Relaxed structures: Fd-3m Ti2C(100) on Pm-3m BaZrO3(100)

1 cell of Ti2C(100) on 2 of BaZrO3(100), with [01-1] along [011]; the film is strained by −2.6% and −2.6% in the plane and +2.7% along its normal. The learned potential PET-MAD placed the film on the substrate, for up to three pairs of terminations. DFT then relaxed up to 6 Å on each side of the interface, with the rest of the substrate held and the rest of the film rigid, and the same atoms of each slab alone.

The interface (10 Ba, 12 C, 30 O, 24 Ti and 10 Zr atoms), relaxed in r2SCAN+rVV10:
86
Lattice="4.1947 4.1947 0 -4.1947 4.1947 0 0 0 46.08" pbc="T T F"
O 2.089 2.092 6.997
O 2.089 6.287 6.997
Ba -4.188 4.197 7.147
Ba 0.007 4.197 7.147
Zr -2.097 2.097 9.039
Zr -2.097 6.291 9.039
O -0.001 2.091 9.065
O -2.1 4.192 9.065
O 2.095 4.192 9.065
O -0.001 6.285 9.065
Ba -4.195 4.194 11.212
Ba 0 4.194 11.212
O -2.098 6.291 11.189
O 2.097 6.29 11.189
Zr -2.097 2.097 13.279
O 0 2.097 13.279
Zr 2.097 2.097 13.279
O -2.097 4.195 13.279
O 2.097 4.195 13.279
O 0 6.292 13.279
Ba 0 0 15.376
O -2.097 2.097 15.376
O 2.097 2.097 15.376
Ba 0 4.195 15.376
Zr -2.097 2.097 17.474
O 0 2.097 17.474
Zr 2.097 2.097 17.474
O -2.097 4.195 17.474
O 2.097 4.195 17.474
O 0 6.292 17.474
Ba 0 0 19.571
O -2.097 2.097 19.571
O 2.097 2.097 19.571
Ba 0 4.195 19.571
Zr -2.097 2.098 21.645
O -0.001 2.091 21.664
Zr 2.097 2.097 21.687
O -2.09 4.193 21.663
O 2.095 4.2 21.688
O 0.006 6.304 21.687
O -2.064 2.132 23.75
Ba 0.008 0.008 23.794
Ba -0.014 4.181 23.811
O -2.113 6.275 23.759
Zr 2.071 6.266 25.786
Zr 2.119 2.119 25.914
O 2.068 4.223 25.923
O 0.028 6.262 25.924
O -0.023 2.147 25.969
O -2.048 4.171 25.97
Ti 0.01 2.042 28.016
Ti -2.153 4.205 28.016
C 2.086 2.086 28.093
Ti 2.163 4.165 28.137
Ti -0.03 6.358 28.137
C 0.019 0.019 28.187
Ti 2.12 2.121 30.213
Ti 0.016 4.211 30.339
C 2.096 4.189 30.291
Ti 4.164 4.165 30.259
C -0.006 6.291 30.291
Ti 2.069 6.264 30.372
Ti 2.062 4.21 32.407
Ti 0.015 6.257 32.407
C -0.01 4.185 32.482
C 2.087 6.282 32.495
Ti -0.031 2.113 32.585
Ti -2.082 4.164 32.586
Ti -2.087 2.108 34.615
Ti -0.026 4.168 34.616
C -0.009 2.09 34.709
C -2.103 4.184 34.711
Ti 0.014 0.014 34.786
Ti 2.07 2.07 34.786
Ti 0.009 2.071 36.837
Ti -2.126 4.208 36.837
C 2.093 2.093 36.894
Ti 2.096 4.177 36.942
C 4.181 4.183 36.892
Ti -0.02 6.296 36.942
Ti 2.125 2.128 38.977
Ti 0.032 4.229 39.008
Ti 4.146 4.152 38.974
Ti 2.046 6.246 39.001
C 2.084 4.19 39.164
C -0.007 6.282 39.163

The strained slab of Fd-3m Ti2C(100) alone (12 C and 24 Ti atoms), relaxed in r2SCAN+rVV10:
36
Lattice="4.1947 4.1947 0 -4.1947 4.1947 0 0 0 25.6" pbc="T T F"
C -4.179 4.207 7.196
C -2.092 6.295 7.197
Ti 0.065 2.05 7.384
Ti 2.149 4.161 7.403
Ti -2.141 4.257 7.384
Ti -0.031 6.341 7.403
Ti -4.192 4.195 9.398
Ti -2.079 6.307 9.398
Ti 0.042 4.234 9.544
C 2.117 4.193 9.49
C 0.002 6.309 9.49
Ti 2.077 6.269 9.544
Ti 2.086 4.224 11.592
Ti 0.033 6.278 11.592
C -2.087 2.105 11.678
C 0.011 4.203 11.678
Ti -0.014 2.13 11.782
Ti -2.062 4.178 11.782
Ti -2.068 2.123 13.808
Ti -0.008 4.183 13.809
C 0.009 2.105 13.903
C -2.085 4.199 13.905
Ti -4.162 4.224 13.979
Ti -2.106 6.28 13.98
Ti 0.027 2.086 16.03
Ti -2.108 4.223 16.031
C -4.19 4.198 16.085
Ti 2.115 4.192 16.135
C -2.083 6.303 16.087
Ti -0.002 6.311 16.136
Ti 2.144 2.143 18.17
Ti 0.05 4.244 18.201
Ti 4.164 4.166 18.167
Ti 2.065 6.261 18.194
C 2.102 4.205 18.358
C 0.012 6.296 18.356

The interface (10 Ba, 12 C, 30 O, 24 Ti and 10 Zr atoms), relaxed in r2SCAN+rVV10:
86
Lattice="4.1947 4.1947 0 -4.1947 4.1947 0 0 0 46.08" pbc="T T F"
O 0.002 2.095 6.957
O -2.094 4.192 6.958
O 2.101 4.192 6.958
Zr -2.099 6.288 6.984
O 0.002 6.289 6.957
Zr 2.095 6.288 6.984
Ba -0.002 4.192 8.892
Ba 4.193 4.192 8.892
O -2.095 2.096 8.967
O -2.095 6.29 8.967
O 0.001 2.095 11.078
Zr 2.095 2.096 11.087
O -2.094 4.194 11.079
O 2.1 4.194 11.079
O 0.001 6.289 11.078
Zr 2.095 6.291 11.087
Ba 0 0 13.162
O -2.097 2.097 13.162
O 2.097 2.097 13.162
Ba 0 4.195 13.162
Zr -2.097 2.097 15.26
O 0 2.097 15.26
Zr 2.097 2.097 15.26
O -2.097 4.195 15.26
O 2.097 4.195 15.26
O 0 6.292 15.26
Ba 0 0 17.357
O -2.097 2.097 17.357
O 2.097 2.097 17.357
Ba 0 4.195 17.357
Zr -2.097 2.097 19.454
O 0 2.097 19.454
Zr 2.097 2.097 19.454
O -2.097 4.195 19.454
O 2.097 4.195 19.454
O 0 6.292 19.454
Ba -0.004 0.005 21.522
O 2.075 2.12 21.548
Ba 0.004 4.191 21.528
O -2.076 2.077 21.552
O -2.096 4.199 23.572
Zr -2.088 6.284 23.635
O -0.003 6.293 23.571
Zr -2.107 2.108 23.686
O 0.005 2.093 23.662
O 2.102 4.191 23.662
Ba -0.011 0.012 25.543
Ba 0.013 4.183 25.58
O -2.181 2.183 25.775
O -2.012 6.208 25.768
Ti 2.04 2.157 27.728
Ti -2.033 2.035 27.934
C 0.025 2.096 28.005
C 2.102 4.172 28.005
Ti -0.024 0.026 28.376
Ti 0.04 4.157 28.478
Ti -0.036 2.11 30.199
Ti 2.088 4.234 30.199
C -2.111 2.114 30.252
C -0.025 0.028 30.372
Ti -2.138 4.179 30.4
Ti 0.018 6.336 30.4
Ti -2.121 2.124 32.415
Ti -4.181 4.184 32.453
C -2.103 4.199 32.516
C -0.001 6.301 32.517
Ti -0.028 4.226 32.593
Ti -2.077 6.275 32.617
Ti -2.078 4.215 34.638
Ti -0.018 6.275 34.638
C 0 4.197 34.732
C -2.094 6.291 34.734
Ti 0.023 2.121 34.808
Ti 2.079 4.177 34.809
C -0.005 2.096 36.914
Ti 2.077 2.12 36.86
Ti 0.018 4.178 36.859
C 2.102 4.2 36.916
Ti -0.011 0.014 36.965
Ti -2.09 2.089 36.965
Ti -0.041 2.064 38.996
Ti -2.14 4.159 39.023
Ti 2.134 4.235 38.999
Ti 0.04 6.337 39.031
C -2.102 2.102 39.187
C -4.193 4.194 39.185
